Relaxed crystal structures

HoRh2P2 (P4/nmm), relaxed in r2SCAN:
{"group": "P4/nmm", "origin": 2, "cell": {"a": 4.089, "c": 9.417}, "sites": [["Ho", "2c", 0.25, 0.25, 0.2585], ["Rh", "2a", 0.75, 0.25, 0], ["Rh", "2c", 0.25, 0.25, 0.6136], ["P", "2b", 0.75, 0.25, 0.5], ["P", "2c", 0.25, 0.25, 0.8599]]}

Cu2AlSi2 (P4/nmm), relaxed in r2SCAN:
{"group": "P4/nmm", "origin": 2, "cell": {"a": 3.636, "c": 10.775}, "sites": [["Al", "2c", 0.25, 0.25, 0.2212], ["Cu", "2a", 0.75, 0.25, 0], ["Cu", "2c", 0.25, 0.25, 0.6436], ["Si", "2b", 0.75, 0.25, 0.5], ["Si", "2c", 0.25, 0.25, 0.8542]]}

DyRh2Si2 (P4/nmm), relaxed in r2SCAN:
{"group": "P4/nmm", "origin": 2, "cell": {"a": 4.094, "c": 9.742}, "sites": [["Dy", "2c", 0.25, 0.25, 0.2556], ["Rh", "2a", 0.75, 0.25, 0], ["Rh", "2c", 0.25, 0.25, 0.6283], ["Si", "2b", 0.75, 0.25, 0.5], ["Si", "2c", 0.25, 0.25, 0.8705]]}

AcRh2Sn2 (P4/nmm), relaxed in r2SCAN:
{"group": "P4/nmm", "origin": 2, "cell": {"a": 4.583, "c": 10.786}, "sites": [["Ac", "2c", 0.25, 0.25, 0.2474], ["Rh", "2a", 0.75, 0.25, 0], ["Rh", "2c", 0.25, 0.25, 0.6306], ["Sn", "2b", 0.75, 0.25, 0.5], ["Sn", "2c", 0.25, 0.25, 0.8752]]}

YCu2Si2 (P4/nmm), relaxed in r2SCAN:
{"group": "P4/nmm", "origin": 2, "cell": {"a": 3.98, "c": 9.849}, "sites": [["Y", "2c", 0.25, 0.25, 0.2472], ["Cu", "2a", 0.75, 0.25, 0], ["Cu", "2c", 0.25, 0.25, 0.632], ["Si", "2b", 0.75, 0.25, 0.5], ["Si", "2c", 0.25, 0.25, 0.8686]]}
